Relaxed structures from a DFT study of W on S's site in free-standing monolayer 2H-MoS2

They can include metastable forms and reference structures, such as a clean host or a free molecule. Learned potentials proposed many of the starting structures, and made any amorphous part.

A slab (Mo36S71W, charge +2), relaxed in r2SCAN+rVV10:
108
Lattice="19.0338 0 0 -9.5169 16.4837 0 0 0 19" pbc="T T F"
S -0.006 1.827 7.805
S 15.769 1.79 7.908
S -1.57 4.687 7.892
S -7.829 15.526 7.894
S 7.85 15.508 7.91
S 3.153 1.849 8.018
S 12.67 1.848 8.05
S 1.592 4.553 8.018
S 14.25 4.584 8.012
S -3.182 7.347 8.024
S 12.677 7.328 8.049
S 0.02 7.365 8.021
S -4.758 10.073 8.046
S -1.577 10.087 8.046
S 11.099 10.061 8.05
S -6.331 12.801 8.025
S -3.155 12.82 8.046
S 9.51 12.796 8.014
S 4.728 15.549 8.035
S -4.714 15.564 8.021
S 6.334 1.846 8.066
S 9.507 1.841 8.075
S 4.754 4.576 8.066
S 7.919 4.579 8.079
S 11.084 4.58 8.063
S 3.181 7.31 8.066
S 6.339 7.315 8.079
S 9.504 7.318 8.07
S 1.603 10.081 8.063
S 4.763 10.059 8.077
S 7.923 10.056 8.065
S 0.013 12.827 8.063
S 3.179 12.815 8.067
S 6.351 12.795 8.052
S -1.571 15.577 8.062
S 1.585 15.575 8.066
Mo 17.408 2.771 9.317
Mo 9.519 16.438 9.319
Mo 3.179 0.008 9.534
Mo 15.867 0.002 9.53
Mo 1.462 2.675 9.544
Mo -3.166 5.481 9.54
Mo 0.011 5.495 9.533
Mo -7.938 13.747 9.542
Mo 6.346 0.005 9.608
Mo 9.522 0.008 9.627
Mo 12.701 0.012 9.609
Mo 4.721 2.745 9.611
Mo 7.917 2.75 9.634
Mo 11.101 2.755 9.625
Mo 14.298 2.76 9.564
Mo 3.153 5.462 9.611
Mo 6.332 5.487 9.637
Mo 9.51 5.494 9.632
Mo 12.688 5.495 9.602
Mo -1.583 8.241 9.585
Mo 1.592 8.24 9.609
Mo 4.755 8.228 9.635
Mo 7.927 8.235 9.633
Mo 11.098 8.238 9.616
Mo 14.274 8.239 9.599
Mo -3.17 10.989 9.603
Mo 0.008 10.991 9.615
Mo 3.182 10.988 9.629
Mo 6.351 10.983 9.628
Mo 9.517 10.987 9.604
Mo 12.687 10.988 9.6
Mo -4.757 13.738 9.586
Mo -1.58 13.741 9.614
Mo 1.598 13.743 9.623
Mo 4.775 13.74 9.61
Mo 7.954 13.75 9.567
S -1.528 4.486 11.031
S -7.98 15.663 11.032
S 3.065 1.803 11.121
S 15.987 1.816 11.134
S 1.508 4.5 11.121
S 14.303 4.583 11.126
S -3.161 7.293 11.129
S -0.005 7.302 11.129
S -6.365 12.845 11.13
S 9.535 12.842 11.128
S -4.78 15.574 11.13
S 4.791 15.586 11.14
S 7.981 15.685 11.136
W -0.601 1.488 11.176
S 6.31 1.828 11.175
S 9.515 1.837 11.186
S 12.727 1.852 11.154
S 4.727 4.56 11.181
S 7.922 4.576 11.194
S 11.111 4.585 11.179
S 3.153 7.296 11.175
S 6.339 7.318 11.195
S 9.519 7.326 11.187
S 12.695 7.324 11.163
S -4.759 10.072 11.157
S -1.587 10.064 11.158
S 1.588 10.067 11.175
S 4.763 10.067 11.188
S 7.941 10.076 11.181
S 11.106 10.078 11.164
S -3.18 12.823 11.158
S 0.005 12.823 11.174
S 3.191 12.829 11.178
S 6.381 12.843 11.156
S -1.59 15.571 11.174
S 1.603 15.579 11.177

A slab (Mo36S71W, charge +2, net moment 2 μB), relaxed in r2SCAN+rVV10:
108
Lattice="19.0338 0 0 -9.5169 16.4837 0 0 0 19" pbc="T T F"
S -0.006 1.828 7.762
S 15.789 1.801 7.841
S -1.577 4.657 7.837
S -7.859 15.536 7.837
S 7.868 15.517 7.842
S 3.167 1.849 7.908
S 1.6 4.565 7.907
S 14.259 4.581 7.939
S 0.012 7.353 7.938
S 9.512 12.803 7.939
S 4.722 15.545 7.921
S -4.729 15.564 7.938
S 6.342 1.842 7.965
S 9.512 1.841 7.976
S 12.68 1.853 7.956
S 4.765 4.581 7.963
S 7.929 4.582 7.98
S 11.094 4.583 7.975
S -3.182 7.336 7.95
S 3.181 7.318 7.964
S 6.347 7.322 7.98
S 9.513 7.323 7.98
S 12.682 7.327 7.97
S -4.762 10.071 7.967
S -1.585 10.08 7.958
S 1.596 10.077 7.964
S 4.765 10.064 7.975
S 7.931 10.062 7.975
S 11.101 10.065 7.97
S -6.341 12.806 7.95
S -3.165 12.817 7.958
S 0.004 12.822 7.963
S 3.173 12.811 7.962
S 6.358 12.8 7.957
S -1.578 15.574 7.964
S 1.579 15.573 7.962
Mo 17.428 2.742 9.288
Mo 9.501 16.468 9.287
Mo 1.51 2.703 9.426
Mo 6.333 16.475 9.433
Mo 3.164 0.01 9.451
Mo 6.345 0.007 9.513
Mo 9.518 0.006 9.526
Mo 12.697 0.007 9.504
Mo 4.729 2.748 9.508
Mo 7.923 2.749 9.533
Mo 11.105 2.753 9.531
Mo 14.299 2.756 9.486
Mo -3.161 5.473 9.474
Mo 0.006 5.481 9.45
Mo 3.16 5.469 9.507
Mo 6.341 5.492 9.535
Mo 9.514 5.495 9.539
Mo 12.692 5.492 9.523
Mo -1.584 8.238 9.503
Mo 1.593 8.239 9.513
Mo 4.756 8.233 9.533
Mo 7.931 8.238 9.539
Mo 11.102 8.24 9.534
Mo 14.275 8.237 9.522
Mo -3.171 10.989 9.519
Mo 0.003 10.989 9.519
Mo 3.178 10.986 9.525
Mo 6.351 10.986 9.531
Mo 9.517 10.991 9.523
Mo 12.686 10.99 9.522
Mo -4.761 13.74 9.503
Mo -1.585 13.738 9.519
Mo 1.592 13.739 9.519
Mo 4.768 13.738 9.504
Mo 7.951 13.749 9.487
Mo -7.943 13.755 9.474
S 3.073 1.823 11.015
S -1.522 4.483 10.978
S 1.531 4.497 11.014
S 0.001 7.296 11.04
S -4.784 15.582 11.041
S 4.776 15.577 11.038
S -7.984 15.671 10.977
S 6.317 1.831 11.074
S 9.516 1.833 11.086
S 12.722 1.841 11.059
S 15.994 1.788 11.053
S 4.736 4.566 11.074
S 7.924 4.576 11.094
S 11.11 4.58 11.09
S 14.301 4.574 11.052
S -3.157 7.294 11.054
S 3.159 7.302 11.074
S 6.34 7.321 11.094
S 9.518 7.326 11.097
S 12.695 7.323 11.084
S -4.757 10.074 11.077
S -1.584 10.065 11.071
S 1.587 10.067 11.076
S 4.759 10.07 11.087
S 7.935 10.077 11.09
S 11.104 10.079 11.084
S -6.364 12.849 11.055
S -3.178 12.826 11.071
S 0.003 12.822 11.075
S 3.185 12.827 11.072
S 6.369 12.842 11.06
S 9.526 12.843 11.052
S -1.59 15.571 11.076
S 1.599 15.575 11.072
S 7.957 15.7 11.054
W -0.588 1.491 11.238

A slab (Mo36S71W, net moment 2 μB), relaxed in r2SCAN+rVV10:
108
Lattice="19.0338 0 0 -9.5169 16.4837 0 0 0 19" pbc="T T F"
S -0.006 1.827 7.787
S -1.568 4.669 7.843
S -7.842 15.537 7.843
S 3.168 1.842 7.934
S 15.778 1.802 7.855
S 1.594 4.569 7.934
S 0.015 7.361 7.95
S 7.865 15.511 7.857
S -4.72 15.561 7.949
S 6.34 1.839 7.986
S 9.507 1.836 7.997
S 12.663 1.839 7.971
S 4.759 4.579 7.983
S 7.924 4.579 8.002
S 11.091 4.58 7.991
S 14.263 4.582 7.95
S -3.176 7.344 7.96
S 3.177 7.318 7.986
S 6.342 7.32 8.002
S 9.511 7.322 7.999
S 12.684 7.328 7.983
S -4.756 10.074 7.981
S -1.581 10.084 7.978
S 1.594 10.08 7.987
S 4.758 10.062 7.998
S 7.926 10.062 7.992
S 11.103 10.067 7.984
S -6.33 12.806 7.96
S -3.159 12.818 7.978
S 0.006 12.823 7.988
S 3.169 12.811 7.986
S 6.34 12.795 7.973
S 9.514 12.808 7.951
S 4.722 15.546 7.95
S -1.576 15.57 7.986
S 1.576 15.568 7.986
Mo 17.414 2.76 9.299
Mo 9.513 16.45 9.301
Mo 3.186 0.007 9.468
Mo 6.347 0.001 9.532
Mo 9.517 0.002 9.549
Mo 12.688 0.004 9.527
Mo 15.86 0 9.451
Mo 1.505 2.699 9.455
Mo 4.731 2.745 9.525
Mo 11.1 2.749 9.547
Mo 14.28 2.743 9.494
Mo -3.154 5.489 9.481
Mo 0.014 5.501 9.469
Mo 3.157 5.471 9.525
Mo 12.693 5.493 9.531
Mo -4.754 8.24 9.534
Mo -1.581 8.243 9.519
Mo 1.589 8.242 9.533
Mo 11.103 8.241 9.546
Mo -6.343 10.992 9.534
Mo -3.169 10.99 9.537
Mo 0.004 10.99 9.542
Mo 3.175 10.987 9.55
Mo 6.346 10.986 9.548
Mo 9.518 10.993 9.532
Mo -4.754 13.739 9.519
Mo -1.582 13.738 9.542
Mo 1.59 13.738 9.545
Mo 4.762 13.733 9.528
Mo 7.931 13.744 9.496
Mo -7.925 13.753 9.481
Mo 7.92 2.747 9.554
Mo 6.335 5.489 9.555
Mo 9.514 5.493 9.556
Mo 4.753 8.232 9.554
Mo 7.928 8.239 9.556
S 3.072 1.818 11.041
S 15.987 1.821 11.023
S -1.526 4.5 10.981
S 1.525 4.497 11.041
S -7.966 15.658 10.98
S 7.984 15.685 11.026
S 6.312 1.828 11.093
S 9.513 1.832 11.106
S 12.716 1.837 11.08
S 4.729 4.561 11.095
S 7.923 4.575 11.112
S 11.114 4.58 11.101
S 14.307 4.572 11.053
S -3.156 7.299 11.068
S 0 7.304 11.064
S 3.154 7.298 11.094
S 6.338 7.32 11.113
S 9.52 7.327 11.109
S 12.699 7.321 11.093
S -4.757 10.073 11.09
S -1.585 10.065 11.089
S 1.586 10.067 11.099
S 4.758 10.069 11.107
S 7.938 10.081 11.103
S 11.105 10.083 11.093
S -6.359 12.847 11.068
S -3.178 12.824 11.089
S 0.002 12.821 11.099
S 3.183 12.826 11.098
S 6.364 12.841 11.081
S 9.528 12.851 11.055
S -4.776 15.577 11.063
S -1.591 15.569 11.098
S 1.596 15.573 11.097
S 4.785 15.583 11.053
W -0.483 1.552 11.213

A slab (Mo36S71W, net moment 2 μB), relaxed in r2SCAN+rVV10:
108
Lattice="19.0338 0 0 -9.5169 16.4837 0 0 0 19" pbc="T T F"
S 0.017 1.821 7.766
S 15.785 1.776 7.827
S -1.577 4.675 7.824
S 3.192 1.817 7.907
S 1.61 4.618 7.873
S 14.276 4.577 7.95
S 3.188 7.34 7.949
S 0.008 7.382 7.92
S 6.34 12.799 7.949
S 4.715 15.534 7.922
S 7.909 15.527 7.872
S -7.907 15.556 7.904
S 6.345 1.834 7.982
S 9.514 1.835 7.993
S 12.676 1.836 7.965
S 4.775 4.577 7.957
S 7.94 4.575 7.991
S 11.106 4.576 7.99
S -3.183 7.338 7.961
S 6.356 7.322 7.979
S 9.526 7.32 7.993
S 12.692 7.323 7.988
S -4.763 10.075 7.99
S -1.594 10.09 7.971
S 1.587 10.091 7.961
S 4.763 10.07 7.969
S 7.939 10.063 7.978
S 11.111 10.066 7.988
S -6.345 12.818 7.979
S -3.176 12.823 7.985
S -0.01 12.827 7.978
S 3.158 12.812 7.962
S 9.527 12.805 7.954
S -4.747 15.562 7.966
S -1.589 15.572 7.987
S 1.569 15.568 7.973
Mo -1.588 2.75 9.252
Mo 19.004 0.032 9.386
Mo 1.539 2.756 9.388
Mo 0.025 5.515 9.428
Mo 6.342 16.451 9.429
Mo 3.158 0.007 9.485
Mo 6.336 0.003 9.536
Mo 9.514 0.001 9.543
Mo 4.732 2.748 9.51
Mo 7.925 2.747 9.548
Mo 11.112 2.744 9.542
Mo 14.306 2.732 9.484
Mo -3.146 5.48 9.481
Mo 3.173 5.493 9.485
Mo 6.345 5.491 9.534
Mo 9.524 5.49 9.55
Mo 12.706 5.485 9.535
Mo -4.752 8.237 9.54
Mo -1.582 8.245 9.507
Mo 4.761 8.24 9.524
Mo 7.936 8.238 9.541
Mo 11.11 8.237 9.549
Mo 1.592 8.251 9.501
Mo -6.347 10.993 9.545
Mo -3.174 10.992 9.54
Mo -0.001 10.993 9.528
Mo 3.173 10.989 9.523
Mo 6.347 10.987 9.523
Mo 9.52 10.989 9.532
Mo -4.766 13.742 9.535
Mo -1.591 13.74 9.541
Mo 1.584 13.736 9.529
Mo 4.754 13.727 9.502
Mo 7.933 13.735 9.484
Mo 11.089 13.756 9.507
Mo 3.174 16.48 9.51
S 3.053 1.84 11.024
S 16.026 1.789 10.97
S -1.473 4.466 10.965
S 1.544 4.528 10.999
S 0.01 7.307 11.033
S 4.782 15.568 11.035
S 7.957 15.627 10.998
S -7.997 15.661 11.022
S 6.309 1.838 11.087
S 9.52 1.83 11.1
S 12.736 1.825 11.068
S 4.733 4.574 11.067
S 7.925 4.578 11.101
S 11.122 4.572 11.099
S 14.324 4.552 11.054
S -3.145 7.292 11.065
S 3.162 7.311 11.06
S 6.339 7.323 11.09
S 9.52 7.324 11.104
S 12.705 7.314 11.098
S -4.756 10.071 11.098
S -1.582 10.064 11.082
S 1.588 10.068 11.075
S 4.759 10.073 11.08
S 7.931 10.079 11.089
S 11.101 10.078 11.099
S -6.368 12.847 11.085
S -3.181 12.826 11.096
S 0.001 12.82 11.089
S 3.179 12.821 11.075
S 6.354 12.836 11.06
S 9.509 12.843 11.064
S -4.79 15.585 11.074
S -1.595 15.572 11.097
S 1.598 15.569 11.084
W -0.294 1.998 11.234

A slab (Mo36S71W), relaxed in r2SCAN+rVV10:
108
Lattice="19.0338 0 0 -9.5169 16.4837 0 0 0 19" pbc="T T F"
S -0.164 1.749 7.62
S 1.594 4.804 7.696
S 3.341 1.722 7.874
S 15.814 1.833 7.908
S -1.647 4.592 7.853
S -0.027 7.395 7.919
S 7.841 15.517 7.865
S 6.388 1.822 8.019
S 9.533 1.828 8.016
S 12.677 1.832 7.989
S 4.798 4.561 7.976
S 7.944 4.585 8.019
S 11.096 4.586 8.016
S 14.24 4.585 7.969
S 3.196 7.336 7.977
S 6.354 7.332 8.019
S 9.519 7.338 8.031
S 12.674 7.342 8.019
S -3.203 7.35 7.974
S -4.778 10.094 8.032
S -1.604 10.097 8.002
S 1.584 10.083 7.995
S 4.759 10.066 8.014
S 7.938 10.079 8.028
S 11.103 10.088 8.039
S -6.366 12.838 8.046
S -3.176 12.821 8.033
S -0.007 12.819 8.017
S 3.158 12.808 8.003
S 6.327 12.796 7.989
S 9.541 12.831 8.007
S -4.722 15.546 8.033
S 4.714 15.549 7.96
S -7.857 15.571 7.974
S -1.573 15.559 8.025
S 1.576 15.559 8.007
Mo 1.512 2.737 8.887
Mo 18.995 0.035 9.341
Mo -1.543 2.718 9.369
Mo -0.049 5.489 9.378
Mo 12.689 -0.001 9.545
Mo 15.846 0.005 9.467
Mo 14.288 2.748 9.515
Mo 3.166 5.441 9.467
Mo 15.855 5.483 9.488
Mo -1.597 8.243 9.524
Mo 1.576 8.225 9.516
Mo 4.751 13.735 9.541
Mo 7.924 13.75 9.509
Mo 3.252 0.019 9.601
Mo 4.782 2.744 9.554
Mo 7.957 2.749 9.573
Mo 11.118 2.749 9.567
Mo 6.342 5.494 9.564
Mo 9.52 5.501 9.581
Mo 12.69 5.498 9.56
Mo 4.753 8.232 9.564
Mo 7.931 8.248 9.584
Mo 14.269 8.246 9.567
Mo 11.1 8.252 9.59
Mo -6.356 11.007 9.601
Mo -3.178 10.989 9.583
Mo -0.004 10.982 9.563
Mo 3.167 10.98 9.563
Mo 6.339 10.99 9.571
Mo 9.516 11.01 9.584
Mo -4.754 13.736 9.594
Mo -1.58 13.732 9.585
Mo 1.586 13.73 9.568
Mo -7.952 13.793 9.575
Mo -3.147 16.475 9.587
Mo 0.012 16.481 9.576
S 1.452 4.266 10.788
W 1.092 1.774 10.944
S 15.976 1.833 11.009
S -1.539 4.497 10.967
S -0.01 7.25 11.024
S 7.958 15.658 10.984
S 6.378 1.847 11.12
S 9.543 1.833 11.13
S 12.731 1.832 11.101
S 4.718 4.574 11.084
S 7.928 4.583 11.129
S 11.118 4.579 11.126
S 14.308 4.568 11.081
S 3.134 7.25 11.061
S -3.156 7.291 11.083
S 6.332 7.321 11.129
S 9.516 7.33 11.143
S 12.698 7.322 11.13
S -1.583 10.046 11.114
S 1.58 10.036 11.104
S -4.76 10.069 11.14
S 4.747 10.063 11.124
S 7.924 10.088 11.136
S -3.165 12.811 11.145
S 0.009 12.805 11.129
S 3.179 12.817 11.115
S -6.376 12.86 11.144
S 6.351 12.851 11.097
S 9.488 12.873 11.112
S -4.72 15.542 11.15
S -1.563 15.564 11.142
S 1.606 15.566 11.121
S 4.783 15.584 11.074
S -7.995 15.77 11.125
S 11.093 10.087 11.15
S 3.426 1.716 11.38

A slab (Mo36S71W, net moment 4 μB), relaxed in r2SCAN+rVV10:
108
Lattice="19.0338 0 0 -9.5169 16.4837 0 0 0 19" pbc="T T F"
S 0.015 1.822 7.721
S 1.587 4.665 7.724
S 7.858 15.523 7.726
S 3.226 1.822 7.754
S 15.874 1.845 7.805
S -1.592 4.559 7.805
S 4.78 4.582 7.824
S 6.357 7.327 7.848
S -0.013 7.357 7.823
S 3.181 7.354 7.82
S 1.576 10.088 7.842
S 4.755 10.075 7.841
S 7.936 10.062 7.848
S 3.154 12.821 7.842
S 6.324 12.798 7.821
S 9.524 12.799 7.825
S -7.9 15.526 7.757
S -4.751 15.562 7.843
S 4.725 15.562 7.823
S 6.361 1.837 7.853
S 9.526 1.835 7.876
S 12.698 1.839 7.865
S 7.949 4.575 7.866
S 11.117 4.575 7.88
S 14.284 4.573 7.868
S -3.175 7.314 7.865
S 9.531 7.317 7.871
S 12.699 7.315 7.88
S -4.758 10.063 7.877
S -1.599 10.081 7.862
S 11.114 10.059 7.867
S -6.342 12.803 7.854
S -3.179 12.82 7.869
S -0.014 12.828 7.862
S -1.59 15.573 7.868
S 1.573 15.574 7.861
Mo 1.612 2.803 9.215
Mo 9.479 16.436 9.219
Mo 3.142 0.016 9.346
Mo -1.513 2.702 9.329
Mo 0.01 5.491 9.34
Mo 6.352 16.475 9.341
Mo 6.332 0.009 9.413
Mo 9.513 0.002 9.427
Mo 12.69 -0.001 9.407
Mo 7.932 2.748 9.425
Mo 11.117 2.745 9.432
Mo 14.31 2.737 9.408
Mo 4.755 2.751 9.378
Mo -3.147 5.469 9.408
Mo 3.168 5.507 9.35
Mo 6.348 5.496 9.402
Mo 9.526 5.49 9.431
Mo 12.705 5.485 9.436
Mo -4.749 8.23 9.433
Mo -1.586 8.24 9.407
Mo 1.586 8.248 9.384
Mo 4.759 8.244 9.394
Mo 7.934 8.239 9.413
Mo 11.11 8.235 9.431
Mo -3.177 10.99 9.427
Mo -0.006 10.992 9.412
Mo 3.168 10.991 9.399
Mo 6.342 10.986 9.395
Mo 9.516 10.984 9.403
Mo 12.688 10.987 9.426
Mo -4.773 13.741 9.413
Mo -1.596 13.741 9.424
Mo 1.58 13.738 9.412
Mo 4.753 13.732 9.384
Mo 7.917 13.733 9.352
Mo 11.098 13.738 9.38
S 15.974 1.801 10.914
S 3.026 1.856 10.912
S -1.504 4.494 10.913
S 1.562 4.537 10.872
S 4.737 4.583 10.929
S 0.01 7.303 10.931
S 3.165 7.315 10.934
S 6.35 12.831 10.935
S 9.502 12.836 10.93
S -4.808 15.596 10.941
S 4.782 15.57 10.931
S 7.952 15.607 10.873
S -8.028 15.685 10.915
S 6.315 1.841 10.964
S 9.52 1.831 10.984
S 12.724 1.822 10.972
S 7.923 4.582 10.976
S 11.114 4.573 10.99
S 14.312 4.557 10.977
S -3.147 7.299 10.972
S 6.337 7.326 10.959
S 9.515 7.326 10.981
S 12.699 7.318 10.991
S -4.757 10.07 10.985
S -1.583 10.068 10.972
S 1.587 10.067 10.955
S 4.756 10.074 10.952
S 7.926 10.078 10.96
S 11.096 10.078 10.977
S -6.368 12.841 10.965
S -3.187 12.83 10.978
S -0.003 12.821 10.972
S 3.177 12.822 10.955
S -1.602 15.575 10.977
S 1.591 15.567 10.972
W 0.514 1.544 11.279

A slab (Mo36S71W, charge +1, net moment 1 μB), relaxed in r2SCAN+rVV10:
108
Lattice="19.0338 0 0 -9.5169 16.4837 0 0 0 19" pbc="T T F"
S -0.003 1.829 7.773
S 15.777 1.799 7.858
S -1.571 4.666 7.865
S -7.847 15.537 7.864
S 7.861 15.51 7.857
S 3.164 1.846 7.954
S 6.34 1.842 8.008
S 9.51 1.84 8.018
S 12.673 1.849 7.993
S 1.595 4.563 7.954
S 4.762 4.58 8.004
S 7.927 4.581 8.024
S 11.094 4.583 8.016
S 14.262 4.584 7.974
S -3.179 7.338 7.988
S 3.18 7.316 8.007
S 6.346 7.321 8.024
S 9.513 7.323 8.024
S 12.684 7.328 8.011
S 0.014 7.356 7.975
S -4.76 10.072 8.009
S -1.584 10.081 8.002
S 1.594 10.077 8.007
S 4.763 10.062 8.017
S 7.93 10.062 8.015
S 11.102 10.067 8.011
S -6.337 12.808 7.988
S -3.164 12.818 8.002
S 0.003 12.822 8.007
S 3.169 12.808 8.001
S 6.353 12.797 7.992
S 9.515 12.805 7.974
S 4.712 15.541 7.954
S -4.724 15.564 7.975
S -1.578 15.572 8.007
S 1.574 15.571 8.002
Mo 17.423 2.736 9.295
Mo 9.496 16.467 9.295
Mo 3.177 0.018 9.488
Mo 12.692 0.006 9.539
Mo 1.49 2.691 9.475
Mo 4.729 2.749 9.548
Mo 14.301 2.751 9.515
Mo -3.159 5.475 9.506
Mo 0.018 5.488 9.488
Mo 3.159 5.467 9.548
Mo -1.582 8.237 9.544
Mo -4.76 13.741 9.543
Mo 4.765 13.735 9.539
Mo -7.94 13.757 9.506
Mo 7.947 13.756 9.515
Mo 6.334 16.477 9.451
Mo 6.344 0.005 9.555
Mo 9.517 0.005 9.568
Mo 7.921 2.75 9.576
Mo 11.105 2.752 9.57
Mo 6.338 5.49 9.578
Mo 9.515 5.494 9.581
Mo 12.694 5.492 9.561
Mo -4.755 8.237 9.562
Mo 1.591 8.238 9.554
Mo 4.756 8.231 9.575
Mo 7.93 8.239 9.581
Mo 11.102 8.241 9.574
Mo -6.347 10.993 9.562
Mo -3.171 10.989 9.562
Mo 0.004 10.989 9.563
Mo 3.177 10.986 9.567
Mo 6.35 10.987 9.569
Mo 9.517 10.994 9.561
Mo -1.584 13.739 9.563
Mo 1.591 13.739 9.56
S -1.515 4.469 10.994
S -7.99 15.683 10.993
S 3.072 1.822 11.063
S 6.313 1.831 11.116
S 9.516 1.833 11.128
S 12.727 1.839 11.095
S 16.003 1.792 11.061
S 1.528 4.495 11.063
S 4.732 4.563 11.118
S 7.923 4.576 11.137
S 11.113 4.579 11.129
S 14.308 4.569 11.084
S -3.155 7.29 11.092
S 0.002 7.297 11.082
S 3.157 7.298 11.116
S 6.339 7.321 11.136
S 9.519 7.327 11.137
S 12.698 7.321 11.123
S -4.757 10.073 11.118
S -1.584 10.063 11.112
S 1.588 10.066 11.119
S 4.76 10.071 11.127
S 7.936 10.082 11.129
S 11.104 10.083 11.122
S -3.18 12.827 11.112
S 0.004 12.822 11.118
S 3.186 12.828 11.112
S 6.37 12.848 11.094
S -6.367 12.853 11.092
S 9.525 12.853 11.084
S -4.783 15.583 11.082
S -1.591 15.572 11.119
S 1.6 15.575 11.113
S 4.782 15.581 11.064
S 7.968 15.709 11.06
W -0.526 1.527 11.227

A slab (Mo36S71W, charge +1, net moment 3 μB), relaxed in r2SCAN+rVV10:
108
Lattice="19.0338 0 0 -9.5169 16.4837 0 0 0 19" pbc="T T F"
S -0.009 1.825 7.773
S 15.796 1.809 7.833
S -1.577 4.661 7.794
S -7.855 15.534 7.797
S 7.882 15.526 7.838
S 3.165 1.849 7.867
S 6.339 1.84 7.918
S 9.509 1.838 7.93
S 12.671 1.843 7.915
S 1.599 4.562 7.867
S 4.758 4.578 7.92
S 7.922 4.579 7.932
S 11.088 4.58 7.924
S 14.257 4.581 7.892
S -3.18 7.346 7.892
S 3.178 7.317 7.919
S 6.341 7.319 7.933
S 9.507 7.321 7.928
S 12.68 7.328 7.912
S 0.015 7.354 7.888
S -4.757 10.073 7.907
S -1.578 10.084 7.905
S 1.599 10.08 7.919
S 4.762 10.064 7.932
S 7.925 10.061 7.926
S 11.1 10.065 7.913
S -6.33 12.802 7.891
S -3.157 12.82 7.904
S 0.012 12.826 7.919
S 3.18 12.819 7.926
S 6.35 12.802 7.919
S 9.509 12.805 7.894
S -4.725 15.564 7.887
S -1.574 15.574 7.917
S 1.588 15.573 7.925
S 4.742 15.558 7.907
Mo 17.419 2.783 9.284
Mo 9.537 16.446 9.291
Mo 3.171 -0.002 9.408
Mo 15.864 0.003 9.426
Mo 1.524 2.711 9.392
Mo 14.274 2.755 9.45
Mo -3.162 5.497 9.424
Mo -0.002 5.49 9.408
Mo -7.922 13.742 9.424
Mo -4.753 13.735 9.449
Mo 6.347 0.003 9.465
Mo 9.519 0.005 9.482
Mo 12.695 0.009 9.474
Mo 4.732 2.744 9.464
Mo 7.919 2.748 9.486
Mo 11.098 2.752 9.484
Mo 3.157 5.472 9.465
Mo 6.335 5.489 9.489
Mo 9.51 5.494 9.487
Mo 12.687 5.497 9.467
Mo -4.758 8.242 9.462
Mo -1.584 8.245 9.45
Mo 1.591 8.24 9.466
Mo 4.754 8.231 9.488
Mo 7.927 8.237 9.488
Mo 11.1 8.24 9.475
Mo -6.343 10.988 9.462
Mo -3.168 10.99 9.463
Mo 0.006 10.991 9.471
Mo 3.179 10.988 9.484
Mo 6.348 10.983 9.487
Mo 9.518 10.986 9.469
Mo -1.581 13.739 9.47
Mo 1.595 13.741 9.48
Mo 4.771 13.739 9.476
Mo 7.941 13.735 9.455
S -1.546 4.537 10.947
S -7.942 15.619 10.945
S 3.078 1.814 10.973
S 6.317 1.828 11.028
S 9.511 1.834 11.041
S 12.704 1.844 11.026
S 15.957 1.834 11.005
S 1.525 4.504 10.974
S 4.733 4.563 11.032
S 7.922 4.576 11.046
S 11.107 4.584 11.037
S 14.293 4.589 10.999
S -3.162 7.312 11.003
S -0.002 7.306 10.996
S 3.156 7.303 11.029
S 6.338 7.319 11.047
S 9.519 7.326 11.042
S 12.695 7.327 11.025
S -4.755 10.074 11.019
S -1.585 10.068 11.018
S 1.586 10.068 11.031
S 4.758 10.067 11.043
S 7.939 10.074 11.039
S 11.108 10.077 11.026
S -6.349 12.835 11.003
S -3.175 12.823 11.018
S 0.003 12.821 11.03
S 3.183 12.825 11.036
S 6.365 12.83 11.029
S 9.537 12.831 11.002
S -4.775 15.574 10.995
S -1.59 15.569 11.029
S 1.595 15.575 11.035
S 4.78 15.582 11.015
S 7.977 15.658 11.014
W -0.608 1.481 11.227
